Relaxed structures from a DFT study of the reaction Si-C + NH3 → Si-NH2 + H-C of one molecule with one Si-C bond in amorphous SiBCN with 8% H (modelled as Si28B24N54C8H10)

They can include metastable forms, forms that only their symmetry keeps from distorting, and reference structures, such as a clean host or a free molecule. Many lattices were held, and may come from another functional. Learned potentials proposed many of the starting structures, and made any amorphous part.

A cell of the film after the reaction (24 B, 8 C, 13 H, 55 N and 28 Si atoms), relaxed in r2SCAN+rVV10:
128
Lattice="10.8446 0.0363 -0.2325 0.0377 11.1321 0.0623 -0.2344 0.0622 10.9848" pbc="T T T"
N 6.127 0.52 0.052
N 4.684 4.006 0.087
H 0.403 0.039 0.238
H 8.603 0.901 0.164
N 8.081 6.854 0.163
N 3.809 1.038 0.297
B 2.253 7.299 0.26
Si 3.4 2.872 0.375
N 8.256 1.779 0.54
C 7.413 4.076 0.541
N 3.687 7.701 0.498
H 0.284 7.864 0.741
H 9.992 2.665 0.791
C 1.31 0.122 0.865
B 5.883 4.553 0.864
N 1.249 8.165 0.881
N 0.129 2.898 0.957
B 6.313 8.999 1.302
Si 5.234 0.302 1.49
N 5.806 5.716 1.746
Si 7.342 6.677 1.683
Si 1.137 1.792 1.795
N 5.166 9.758 1.767
Si 1.342 9.607 1.916
N 2.689 2.619 1.962
B 8.155 4.264 2.002
Si 3.99 8.498 2.092
Si 7.761 1.639 2.199
N 7.05 8.26 2.292
N 8.638 0.259 2.597
N 6.097 1.177 2.64
N 8.299 5.605 2.564
H 2.796 5.136 2.769
N 2.777 9.434 2.8
N 8.407 3.13 2.895
H 8.125 10.573 2.903
N 0.078 9.737 3.07
Si 4.936 5.724 3.239
Si 10.189 0.156 3.259
N 0.329 1.541 3.302
N 3.58 4.713 3.266
N 4.439 7.37 3.359
Si 3.331 3.045 3.555
B 6.796 8.319 3.728
Si 7.726 5.753 4.165
B 2.912 9.992 4.2
Si 5.394 0.889 4.259
N 6.103 5.109 4.428
C 3.735 0.094 4.538
B 0.699 2.328 4.462
N 4.774 2.567 4.471
N 7.481 7.385 4.541
N 5.785 9.034 4.511
Si 8.83 3.308 4.62
B 4.707 8.095 4.619
N 2.101 2.613 4.721
Si 0.144 9.265 4.794
H 10.487 7.018 4.933
N 8.968 5.005 5.028
C 10.075 10.874 5.063
N 10.155 7.942 5.195
N 10.471 2.734 5.253
N 7.36 2.815 5.349
Si 5.836 3.653 5.321
C 1.894 9.1 5.262
N 6.803 11.12 5.278
H 7.062 7.411 5.47
B 6.152 9.861 5.626
Si 2.844 1.298 5.723
H 2.699 4.051 5.671
N 4.036 7.893 5.853
Si 8.474 10.847 5.855
B 2.585 7.869 6.003
H 7.413 2.153 6.11
N 2.957 4.87 6.23
B 9.169 7.977 6.221
N 1.461 0.368 6.315
Si 10.634 0.977 6.356
B 9.008 5.33 6.427
B 2.079 10.15 6.385
N 8.545 9.246 6.623
B 1.916 5.579 6.942
N 8.83 6.684 6.935
N 8.908 0.916 6.991
N 5.162 3.809 6.963
N 5.961 9.418 7.053
Si -0.088 3.529 7.225
B 3.958 4.62 7.232
N 2.21 7 7.185
N 9.178 4.127 7.263
Si 4.409 8.791 7.296
N 3.132 9.942 7.337
H 5.768 0.605 7.527
C 3.472 1.804 7.483
B 4.965 2.438 7.468
N 6.109 1.559 7.651
N 0.958 4.81 7.778
N 0.37 2.091 7.922
Si 7.486 9.316 7.924
Si 7.755 1.303 8.232
B 3.278 6.772 8.204
Si 3.321 0.117 8.289
B 8.256 6.657 8.252
B 8.417 4.051 8.479
Si 1.913 2.052 8.659
C 3.559 5.265 8.687
N 4.138 7.836 8.684
N 8.02 5.371 8.92
N 7.778 7.902 8.874
N 7.568 10.754 8.963
N 8.053 2.799 9.204
Si 1.907 4.872 9.331
N 4.671 10.899 9.325
N 2.056 0.485 9.411
B 4.495 5.04 9.927
N 2.064 3.225 9.986
Si 6.219 10.473 9.967
N 5.534 6.034 10.095
Si 4.77 7.629 10.27
B 7.395 7.946 10.259
B 4.635 0.653 10.361
Si 7.184 5.554 10.36
N 1.513 6.139 10.512
B 7.696 2.895 10.656
H 0.51 6.082 10.717
C 6.205 8.815 10.734
B 2.203 0.465 10.83
H 0.125 3.104 10.963

A cell of the film after the reaction (24 B, 8 C, 13 H, 55 N and 28 Si atoms), relaxed in r2SCAN+rVV10:
128
Lattice="11.104 -0.0794 -0.009 -0.0814 11.1302 0.3757 -0.0096 0.3697 10.8631" pbc="T T T"
Si 5.897 3.818 0.333
N 5.586 5.475 0.337
C 2.484 7.534 0.476
N 9.068 8.911 0.484
N 3.84 10.221 0.617
N 10.806 3.361 0.734
B 8.113 7.798 0.703
N 2.304 4.769 0.803
N 10.94 10.245 1.118
B 9.471 10.086 1.234
C 2.162 1.754 1.346
H 5.429 5.804 1.3
B 2.207 6.139 1.264
Si 5.718 8.36 1.279
Si 3.986 2.198 1.547
Si 1.325 3.425 1.451
Si 2.916 9.008 1.603
B 4.748 10.825 1.655
Si 10.682 6.471 1.771
N 7.148 7.52 1.803
N 5.988 3.256 1.943
B 9.932 3.705 1.873
C 5.96 10.001 2.021
N 9.515 5.08 2.077
N 8.872 11.075 2.094
N 4.481 0.705 2.244
B 0.452 9.882 2.333
N 1.253 6.354 2.378
C 4.28 8.166 2.488
N 1.879 10.006 2.594
Si 1.913 0.556 2.712
B 7.065 2.844 2.838
B 4.982 4.144 2.806
N 9.899 7.494 2.797
Si 7.365 10.753 2.84
N 3.846 3.28 2.941
N 9.838 2.758 3.055
B 8.445 5.15 3.143
N 0.302 1 3.235
B 0.065 2.357 3.239
N 1.079 3.407 3.248
N 5.196 5.426 3.174
B 4.99 9.351 3.184
C 7.168 1.298 3.374
B 9.578 8.759 3.374
N 7.761 3.929 3.506
N 10.672 9.628 3.484
Si 7.335 7.489 3.588
Si 9.908 11.141 3.596
Si 4.433 6.787 3.71
H 6.167 1.363 3.811
B 1.49 6.565 3.788
C 8.154 9.089 3.902
Si 2.597 2.9 4.017
B 9.844 6.627 3.963
Si 4.314 0.445 4.071
N 2.727 1.145 4.141
N 8.443 6.208 4.166
Si 9.071 3.265 4.517
N 2.829 6.536 4.519
N 5.866 7.54 4.532
N 4.723 9.933 4.502
B 8.062 1.176 4.648
C 0.153 6.412 4.637
H 6.055 4.211 5.039
B 8.127 9.964 5.147
N 8.953 11.2 5.056
Si 0.602 4.622 5.178
N 2.249 3.889 5.375
N 4.964 1.013 5.561
N 8.177 2.24 5.617
Si 5.638 8.886 5.577
H 4.996 2.016 5.739
N 10.206 3.885 5.662
H 5.882 0.64 5.793
N 6.037 3.701 5.933
Si 2.855 5.426 5.872
H 0.813 9.228 6.14
N 7.072 9.74 6.103
B 7.395 3.231 6.329
Si 0.158 6.971 6.456
N 4.322 5.364 6.705
N 1.215 5.575 6.786
B 5.11 4.108 6.919
H 8.929 6.744 6.879
N 4.846 8.243 6.929
N 0.772 8.556 6.908
H 7.084 10.161 7.028
Si 9.673 4.539 7.24
N 9.794 6.286 7.17
N 8.036 4.005 7.419
H 4.187 8.858 7.412
Si 4.895 6.691 7.673
H 4.512 1.009 7.838
B 1.062 4.855 8.108
N 5.371 3.501 8.238
N 10.899 4.135 8.455
N 6.324 6.164 8.515
Si 6.81 4.454 8.589
Si 1.216 8.962 8.561
N 4.305 1.222 8.821
N 2.283 5.076 8.839
B 2.456 6.495 8.881
N 3.744 7.023 8.893
N 1.273 7.328 9.131
N 2.861 9.641 9.051
B 4.689 2.568 9.198
H 8.528 7.444 9.614
N -0.064 9.691 9.572
N 10.399 1.493 9.698
H 9.384 1.419 9.783
N 1.8 0.645 9.932
Si 11.031 3.115 9.907
Si 3.216 11.105 9.943
N 1.619 3.041 10.036
Si 3.732 8.343 9.978
Si 6.318 6.91 10.114
N 7.277 3.959 10.167
Si 2.826 4.25 10.223
N 7.964 7.27 10.445
N 5.412 8.404 10.439
Si 0.149 11.238 10.376
H 8.074 4.48 10.549
B 1.141 7.595 10.548
C 4.388 3.251 10.627
B 10.304 8.796 10.623
B 1.901 1.83 10.751
N 10.895 7.554 11.082

A cell of the film with the gas or its products, at a minimum along the reaction's path (24 B, 8 C, 13 H, 55 N and 28 Si atoms), relaxed in r2SCAN+rVV10:
128
Lattice="10.8446 0.0363 -0.2325 0.0377 11.1321 0.0623 -0.2344 0.0622 10.9848" pbc="T T T"
N 6.301 0.531 0.065
N 4.607 4.165 0.099
H 8.8 1.053 0.169
N 8.059 6.924 0.154
B 2.222 7.304 0.252
N 4.122 1.357 0.366
Si 3.415 2.915 0.384
N 8.413 1.916 0.542
C 7.373 4.143 0.538
N 3.644 7.747 0.485
H 0.222 7.778 0.736
B 5.838 4.646 0.85
N 1.175 8.116 0.87
C 1.422 0.014 1.013
B 6.256 9.098 1.285
Si 5.28 0.444 1.437
N 5.785 5.808 1.735
Si 7.31 6.773 1.673
N 5.106 9.874 1.737
Si 1.256 9.513 1.923
N 2.705 2.686 2.019
B 8.126 4.351 1.992
Si 3.963 8.577 2.073
Si 7.804 1.727 2.156
Si 1.787 1.248 2.256
N 7.009 8.362 2.275
N 8.275 5.698 2.55
N 8.64 0.326 2.554
N 6.14 1.26 2.638
N 2.678 9.331 2.849
N 8.412 3.223 2.884
H 2.749 5.272 2.86
H 8.094 10.684 2.921
N 0.008 9.712 3.077
Si 10.172 0.169 3.219
Si 4.927 5.808 3.231
N 0.432 1.502 3.306
N 3.551 4.827 3.304
N 4.453 7.448 3.34
Si 3.324 3.168 3.605
B 6.741 8.407 3.709
Si 7.703 5.835 4.15
Si 5.367 0.973 4.202
B 2.797 9.987 4.202
C 3.586 0.199 4.385
N 6.088 5.176 4.418
B 0.693 2.369 4.452
N 4.761 2.639 4.463
N 7.426 7.468 4.529
N 5.732 9.123 4.503
Si 8.806 3.386 4.599
B 4.669 8.166 4.605
N 2.078 2.697 4.747
Si 0.094 9.298 4.793
H 10.445 7.055 4.943
N 8.95 5.083 5.006
C 10.019 10.926 5.033
N 6.692 0.065 5.22
N 10.436 2.778 5.221
N 10.108 7.978 5.202
N 7.345 2.889 5.339
Si 5.823 3.723 5.316
C 1.839 9.187 5.296
H 6.97 7.471 5.443
B 6.111 9.925 5.625
Si 2.749 1.316 5.745
H 2.647 4.118 5.697
N 3.989 7.959 5.834
Si 8.421 10.919 5.828
B 2.539 7.943 5.972
H 7.404 2.225 6.097
N 2.917 4.949 6.234
B 9.078 8.015 6.179
N 1.371 0.444 6.334
Si 10.566 1.083 6.316
B 8.957 5.392 6.408
N 8.513 9.309 6.605
B 1.793 10.116 6.651
N 5.125 3.882 6.948
B 1.875 5.65 6.944
N 8.751 6.739 6.914
N 8.862 0.982 6.965
N 5.931 9.454 7.04
Si -0.13 3.608 7.231
N 9.132 4.194 7.237
B 3.928 4.698 7.226
N 2.156 7.078 7.181
Si 4.36 8.872 7.277
H 10.58 9.558 7.32
N 3.155 10.069 7.328
H 5.734 0.683 7.522
C 3.42 1.876 7.504
B 4.924 2.516 7.463
N 6.073 1.639 7.631
N 0.92 4.879 7.778
N 0.737 9.477 7.779
N 0.301 2.171 7.934
H 0.999 8.476 7.88
Si 7.448 9.371 7.906
Si 7.718 1.37 8.223
B 8.209 6.716 8.244
B 3.246 6.835 8.198
Si 3.352 0.198 8.316
B 8.382 4.113 8.465
Si 1.847 2.128 8.665
C 3.526 5.334 8.677
N 4.089 7.905 8.669
H 0.884 9.963 8.668
N 8.001 5.434 8.92
N 7.753 7.967 8.865
N 7.546 10.805 8.916
N 8.027 2.867 9.183
Si 1.886 4.894 9.329
N 1.973 0.51 9.382
N 4.695 11.067 9.366
B 4.452 5.136 9.928
N 2.022 3.264 10.009
Si 6.221 10.516 9.958
N 5.516 6.116 10.064
B 7.358 8.007 10.25
Si 4.736 7.693 10.255
B 4.786 0.852 10.39
Si 7.153 5.621 10.356
N 1.478 6.175 10.475
H 0.466 6.151 10.629
B 1.68 0.286 10.687
B 7.741 2.979 10.658
C 6.158 8.865 10.716

A cell of the film with the gas or its products, at a minimum along the reaction's path (24 B, 8 C, 13 H, 55 N and 28 Si atoms), relaxed in r2SCAN+rVV10:
128
Lattice="10.8446 0.0363 -0.2325 0.0377 11.1321 0.0623 -0.2344 0.0622 10.9848" pbc="T T T"
H 8.691 0.983 0.129
N 4.582 4.127 0.06
N 8.037 6.904 0.116
Si 3.354 2.9 0.322
B 2.197 7.29 0.257
N 3.904 1.28 0.361
N 8.31 1.849 0.501
C 7.345 4.123 0.506
N 3.623 7.744 0.457
B 5.811 4.622 0.817
H 0.213 7.636 0.912
C 1.165 0.02 0.984
N 1.156 8.012 1.012
Si 5.223 0.477 1.347
B 6.243 9.096 1.25
Si 7.286 6.762 1.631
N 5.758 5.799 1.685
N 5.11 9.898 1.693
Si 1.189 9.496 1.94
N 2.59 2.712 1.958
B 8.097 4.343 1.957
Si 3.947 8.612 2.015
Si 1.57 1.337 2.107
Si 7.771 1.722 2.134
N 6.99 8.349 2.234
N 8.248 5.69 2.514
N 8.593 0.33 2.59
N 6.099 1.273 2.554
N 8.39 3.218 2.845
H 2.73 5.273 2.751
N 2.683 9.446 2.769
N 10.806 9.732 2.876
H 8.028 10.707 2.968
Si 10.13 0.159 3.234
N 3.52 4.83 3.22
Si 4.893 5.824 3.172
N 0.356 1.521 3.292
N 4.404 7.466 3.279
Si 3.275 3.178 3.536
B 6.744 8.411 3.665
Si 7.684 5.851 4.115
B 2.83 10.06 4.124
Si 5.36 0.985 4.153
C 3.636 0.213 4.408
B 0.651 2.391 4.434
N 4.73 2.664 4.399
N 6.059 5.204 4.364
N 5.723 9.127 4.439
N 7.443 7.488 4.486
B 4.655 8.176 4.539
Si 8.778 3.391 4.564
N 2.045 2.719 4.692
Si 0.079 9.309 4.828
N 8.912 5.086 4.985
H 10.459 7.056 4.97
C 10.019 10.931 5.056
N 6.705 0.066 5.169
N 10.408 2.808 5.184
N 10.134 7.979 5.24
C 1.841 9.189 5.232
N 7.309 2.887 5.29
Si 5.799 3.749 5.254
H 7.024 7.517 5.416
H 2.65 4.136 5.639
B 6.105 9.933 5.56
Si 2.788 1.394 5.684
N 3.982 7.955 5.774
Si 8.414 10.911 5.845
B 2.537 7.958 5.955
H 7.377 2.244 6.067
N 2.915 4.962 6.183
B 9.11 8.026 6.22
N 1.418 0.457 6.258
Si 10.577 1.046 6.324
B 2.053 10.255 6.324
B 8.94 5.386 6.39
N 8.495 9.303 6.603
N 5.148 3.941 6.896
B 1.867 5.653 6.901
N 8.749 6.732 6.907
N 8.836 0.977 6.98
N 5.919 9.448 6.965
N 2.167 7.08 7.146
Si -0.14 3.601 7.171
N 9.12 4.178 7.213
B 3.931 4.728 7.174
Si 4.371 8.858 7.202
N 3.112 10.036 7.28
C 3.44 1.967 7.416
B 4.922 2.585 7.417
H 5.603 0.705 7.53
N 5.998 1.641 7.639
H 3.673 0.934 7.703
N 0.905 4.882 7.72
N 0.348 2.164 7.838
Si 7.408 9.356 7.877
B 3.252 6.834 8.15
Si 7.648 1.345 8.21
B 8.184 6.699 8.223
B 8.359 4.09 8.437
Si 1.902 2.081 8.58
C 3.509 5.335 8.637
N 4.097 7.918 8.624
N 7.708 7.949 8.833
H 1.466 8.264 8.75
N 7.971 5.412 8.889
Si 2.728 10.273 8.913
N 7.381 10.789 8.875
N 7.986 2.845 9.157
Si 1.86 4.892 9.282
N 1.565 9.1 9.322
N 1.792 0.542 9.389
N 4.299 10.728 9.492
H 0.698 9.351 9.776
N 2.003 3.25 9.928
B 4.428 5.113 9.893
Si 6.019 10.467 9.889
N 5.487 6.095 10.028
Si 4.719 7.67 10.235
B 7.332 7.995 10.219
B 4.452 0.686 10.331
Si 7.127 5.601 10.323
N 1.465 6.138 10.483
B 7.679 2.942 10.625
B 1.386 0.377 10.666
H 0.463 6.072 10.685
C 6.137 8.844 10.695
N 5.836 0.662 10.841

A cell of the film after the reaction (24 B, 8 C, 13 H, 55 N and 28 Si atoms), relaxed in r2SCAN+rVV10:
128
Lattice="10.8446 0.0363 -0.2325 0.0377 11.1321 0.0623 -0.2344 0.0622 10.9848" pbc="T T T"
H 8.689 0.985 0.125
N 4.582 4.128 0.061
N 8.037 6.906 0.115
Si 3.354 2.901 0.325
B 2.199 7.284 0.261
N 3.904 1.281 0.362
N 8.306 1.849 0.498
C 7.346 4.124 0.506
N 3.621 7.745 0.455
B 5.811 4.625 0.816
H 0.213 7.636 0.91
C 1.177 0.018 0.99
N 1.155 8.016 1.004
B 6.242 9.097 1.249
Si 5.222 0.478 1.347
Si 7.287 6.763 1.631
N 5.759 5.801 1.686
N 5.108 9.897 1.692
Si 1.189 9.496 1.941
N 2.596 2.713 1.962
B 8.098 4.342 1.956
Si 3.947 8.611 2.015
Si 1.59 1.327 2.123
Si 7.773 1.721 2.132
N 6.991 8.352 2.233
N 8.249 5.69 2.513
N 8.599 0.33 2.581
N 6.101 1.272 2.554
N 8.392 3.216 2.844
H 2.727 5.28 2.768
N 2.682 9.438 2.772
N 10.805 9.73 2.876
H 8.044 10.684 2.92
Si 10.132 0.159 3.233
N 3.522 4.833 3.226
Si 4.895 5.825 3.173
N 0.361 1.519 3.295
N 4.406 7.466 3.279
Si 3.278 3.18 3.538
B 6.745 8.413 3.664
Si 7.686 5.851 4.115
B 2.825 10.058 4.124
Si 5.363 0.986 4.152
C 3.63 0.215 4.402
B 0.653 2.39 4.434
N 4.732 2.664 4.399
N 6.061 5.204 4.364
N 5.724 9.128 4.439
N 7.443 7.488 4.484
B 4.655 8.177 4.54
Si 8.78 3.391 4.564
N 2.046 2.721 4.694
Si 0.077 9.309 4.828
N 8.914 5.086 4.984
H 10.46 7.057 4.973
C 10.017 10.932 5.055
N 6.7 0.07 5.169
N 10.408 2.806 5.185
N 10.133 7.979 5.24
C 1.839 9.19 5.233
N 7.311 2.887 5.29
Si 5.801 3.749 5.254
H 7.025 7.516 5.414
H 2.649 4.136 5.64
B 6.104 9.935 5.56
Si 2.784 1.395 5.686
N 3.98 7.958 5.773
Si 8.411 10.912 5.842
B 2.536 7.958 5.955
H 7.381 2.247 6.069
N 2.915 4.962 6.184
B 9.108 8.027 6.219
N 1.415 0.458 6.261
Si 10.574 1.048 6.323
B 2.049 10.256 6.326
B 8.94 5.387 6.389
N 8.491 9.305 6.599
N 5.149 3.942 6.895
B 1.867 5.654 6.902
N 8.747 6.732 6.905
N 8.833 0.978 6.979
N 5.917 9.451 6.965
N 2.168 7.08 7.145
Si -0.141 3.602 7.173
N 9.119 4.179 7.213
B 3.932 4.728 7.174
Si 4.37 8.86 7.203
N 3.109 10.037 7.281
C 3.438 1.969 7.415
B 4.92 2.586 7.416
H 5.6 0.705 7.531
N 5.996 1.641 7.638
H 3.674 0.937 7.706
N 0.905 4.883 7.721
N 0.346 2.165 7.841
Si 7.406 9.357 7.876
B 3.255 6.833 8.148
Si 7.645 1.345 8.209
B 8.182 6.7 8.221
B 8.357 4.091 8.436
Si 1.9 2.082 8.582
C 3.509 5.335 8.638
N 4.102 7.915 8.621
H 1.457 8.262 8.74
N 7.705 7.95 8.832
N 7.97 5.413 8.888
Si 2.721 10.278 8.912
N 7.379 10.789 8.875
N 7.983 2.847 9.155
Si 1.861 4.892 9.283
N 1.548 9.112 9.293
N 1.793 0.548 9.395
N 4.295 10.728 9.491
H 0.725 9.308 9.845
N 2.003 3.251 9.93
B 4.428 5.113 9.893
Si 6.017 10.466 9.887
N 5.487 6.094 10.03
Si 4.719 7.67 10.233
B 7.331 7.996 10.218
B 4.45 0.685 10.331
Si 7.128 5.602 10.323
N 1.465 6.137 10.485
B 7.676 2.944 10.623
B 1.391 0.382 10.672
H 0.464 6.069 10.688
C 6.135 8.844 10.694
N 5.834 0.66 10.84

A cell of the film with the gas or its products, at a minimum along the reaction's path (24 B, 8 C, 13 H, 55 N and 28 Si atoms), relaxed in r2SCAN+rVV10:
128
Lattice="11.104 -0.0794 -0.009 -0.0814 11.1302 0.3757 -0.0096 0.3697 10.8631" pbc="T T T"
N 5.578 5.453 0.347
N 10.873 7.151 0.306
Si 5.911 3.796 0.37
C 2.458 7.5 0.527
N 9.055 8.906 0.605
N 3.813 10.112 0.558
N 10.758 3.284 0.805
N 2.244 4.743 0.838
B 8.093 7.78 0.774
N 10.918 10.275 1.203
H 5.452 5.793 1.308
B 2.176 6.106 1.314
Si 5.709 8.299 1.315
B 9.443 10.107 1.344
C 2.109 1.683 1.425
Si 3.887 2.215 1.444
Si 1.292 3.371 1.486
B 4.792 10.772 1.469
Si 2.903 8.97 1.647
N 4.59 0.757 1.919
Si 10.663 6.417 1.858
N 7.126 7.455 1.854
N 6.094 3.318 1.975
B 9.932 3.592 1.981
C 5.985 9.972 1.956
N 9.535 4.969 2.223
N 8.844 11.12 2.2
N 1.237 6.317 2.438
B 0.443 9.911 2.413
C 4.284 8.166 2.541
N 1.888 9.982 2.664
N 3.866 3.328 2.814
B 5.031 4.165 2.773
Si 2.052 0.503 2.887
N 9.884 7.454 2.877
Si 7.337 10.685 2.932
B 6.945 2.769 3.016
N 9.884 2.586 3.156
N 5.213 5.427 3.226
B 5.009 9.395 3.152
Si 10 0.071 3.323
N 1.127 3.353 3.299
B 8.441 5.03 3.265
B 0.155 2.281 3.385
B 9.548 8.739 3.415
N 0.443 0.926 3.528
N 10.621 9.64 3.534
C 6.739 1.191 3.635
N 7.79 3.782 3.647
Si 7.293 7.422 3.649
Si 4.889 0.641 3.651
B 1.469 6.526 3.846
Si 4.427 6.78 3.772
C 8.109 9.038 3.932
Si 2.733 2.913 4.01
B 9.808 6.567 4.024
N 3.164 1.175 4.123
N 8.403 6.142 4.221
N 4.863 10.058 4.445
Si 9.09 3.087 4.626
N 2.81 6.521 4.567
N 5.835 7.512 4.612
C 0.126 6.34 4.687
B 7.801 1.08 4.793
H 5.956 4.04 5.047
N 8.819 11.204 5.045
Si 0.609 4.55 5.22
B 8.073 9.922 5.181
N 2.296 3.861 5.385
Si 5.626 8.915 5.587
N 8.122 2.148 5.707
N 10.223 3.78 5.725
N 5.936 3.545 5.947
Si 2.851 5.402 5.908
H 0.755 9.159 6.191
N 7.052 9.716 6.159
B 7.311 3.156 6.36
Si 0.118 6.899 6.498
N 4.321 5.339 6.731
N 1.192 5.507 6.82
B 5.059 4.042 6.933
H 8.892 6.667 6.916
N 4.769 8.249 6.91
N 0.697 8.495 6.965
H 7.017 10.244 7.048
N 9.758 6.209 7.206
Si 9.636 4.466 7.273
N 7.972 3.972 7.417
H 4.123 8.854 7.421
Si 4.867 6.697 7.678
H 4.609 0.963 7.924
B 1.029 4.809 8.15
N 5.336 3.488 8.27
N 10.866 4.084 8.508
N 6.301 6.166 8.527
Si 6.77 4.45 8.597
Si 1.151 8.914 8.612
H 7.122 0.894 8.703
N 7.233 11.054 8.83
N 4.263 1.212 8.854
N 2.25 5.051 8.871
B 2.424 6.475 8.915
N 3.707 7.018 8.905
H 8.246 10.931 8.854
N 2.791 9.608 9.055
B 4.645 2.572 9.22
N 1.229 7.287 9.197
N 10.995 9.577 9.647
H 6.836 10.465 9.564
H 8.512 7.488 9.654
N 10.349 1.46 9.758
Si 3.152 11.069 9.932
N 1.759 0.625 9.965
H 9.351 1.394 9.966
Si 10.991 3.077 9.968
Si 3.7 8.332 10.015
N 1.582 3.022 10.132
Si 6.306 6.894 10.127
N 7.253 3.926 10.161
Si 2.784 4.249 10.259
Si 0.109 11.211 10.445
H 8.076 4.399 10.548
N 7.944 7.295 10.479
N 5.39 8.372 10.463
C 4.349 3.282 10.628
B 1.106 7.553 10.615
B 10.277 8.772 10.729
B 1.86 1.786 10.819

A cell of the film after the reaction (24 B, 8 C, 13 H, 55 N and 28 Si atoms), relaxed in r2SCAN+rVV10:
128
Lattice="11.104 -0.0794 -0.009 -0.0814 11.1302 0.3757 -0.0096 0.3697 10.8631" pbc="T T T"
Si 5.96 3.798 0.35
N 5.753 5.459 0.36
C 2.417 7.519 0.424
N 9.136 8.991 0.527
B 8.063 7.96 0.575
N 3.975 10.084 0.553
N 10.772 3.285 0.74
N 2.241 4.767 0.755
Si 5.66 8.678 0.859
B 2.153 6.136 1.222
N 10.945 10.37 1.164
H 5.637 5.878 1.286
B 9.476 10.184 1.283
C 2.158 1.744 1.406
Si 3.951 2.255 1.439
Si 1.305 3.404 1.434
B 4.874 10.785 1.548
N 7.093 7.676 1.641
Si 2.912 8.992 1.584
N 8.944 0.055 1.8
Si 10.64 6.445 1.771
B 9.939 3.612 1.91
N 4.594 0.763 1.955
N 6.079 3.299 1.966
H 6.797 9.333 1.957
N 9.521 4.99 2.147
C 6.019 10.037 2.304
N 1.214 6.339 2.352
C 4.287 8.22 2.382
B 0.482 9.98 2.353
N 1.92 10.048 2.588
Si 2.086 0.553 2.846
N 3.868 3.415 2.777
B 5.055 4.217 2.76
N 9.885 7.501 2.789
B 6.927 2.796 3.036
N 9.895 2.622 3.102
Si 7.413 10.876 3.078
N 1.128 3.413 3.242
B 8.421 5.061 3.185
N 5.302 5.468 3.248
Si 10.052 0.116 3.269
B 0.17 2.332 3.334
Si 7.325 7.536 3.408
B 9.606 8.789 3.354
B 5.128 9.163 3.371
N 0.474 0.981 3.489
N 10.677 9.689 3.484
N 7.797 3.811 3.618
Si 4.4 6.829 3.569
Si 4.846 0.625 3.704
C 6.713 1.26 3.7
B 1.45 6.561 3.756
B 9.777 6.619 3.938
C 8.19 9.065 3.895
Si 2.732 2.969 3.957
N 3.158 1.248 4.105
N 8.344 6.215 4.085
N 5.793 7.866 4.271
N 2.814 6.545 4.452
N 8.906 0.113 4.598
Si 9.113 3.131 4.572
C 0.106 6.39 4.613
N 4.742 10.096 4.591
B 7.826 1.14 4.799
H 6.001 4.06 5.008
Si 0.611 4.604 5.149
B 8.131 9.926 5.134
N 2.284 3.9 5.329
Si 5.638 9.008 5.594
N 8.192 2.185 5.695
N 10.231 3.838 5.664
Si 2.869 5.435 5.814
N 5.977 3.545 5.896
H 0.782 9.192 6.114
N 7.134 9.703 6.146
B 7.35 3.185 6.326
Si 0.117 6.937 6.431
N 4.341 5.317 6.629
N 1.195 5.548 6.749
B 5.073 4.022 6.866
H 8.891 6.7 6.871
N 4.87 8.193 6.864
N 0.706 8.533 6.892
H 7.123 10.259 6.999
N 9.761 6.241 7.146
Si 9.644 4.498 7.222
H 4.117 8.742 7.286
N 7.991 3.992 7.383
Si 4.88 6.638 7.618
H 4.591 0.993 7.855
B 1.023 4.793 8.062
N 5.337 3.47 8.206
N 10.866 4.084 8.438
N 6.284 6.106 8.484
Si 1.167 8.934 8.54
Si 6.77 4.412 8.562
N 3.617 6.978 8.712
N 4.285 1.213 8.804
N 2.226 5.003 8.8
B 2.353 6.43 8.787
N 2.812 9.613 8.996
N 1.195 7.286 9.099
B 4.669 2.566 9.178
H 9.454 1.339 9.383
H 8.469 7.639 9.445
N 10.442 1.449 9.602
N -0.05 9.68 9.607
H 6.731 10.037 9.734
Si 11.022 3.066 9.895
Si 3.606 8.234 9.86
Si 3.248 11.047 9.914
N 1.866 0.575 10.035
Si 6.316 6.896 10.047
N 1.608 2.987 10.077
N 7.269 3.871 10.115
Si 2.789 4.236 10.198
N 5.239 8.224 10.246
N 7.918 7.471 10.284
Si 0.183 11.224 10.396
H 8.117 4.321 10.473
B 1.068 7.551 10.521
C 4.384 3.3 10.59
B 10.308 8.808 10.662
N 6.56 10.258 10.708
B 1.922 1.785 10.816
N 10.832 7.521 11.076
H 7.228 10.937 11.051
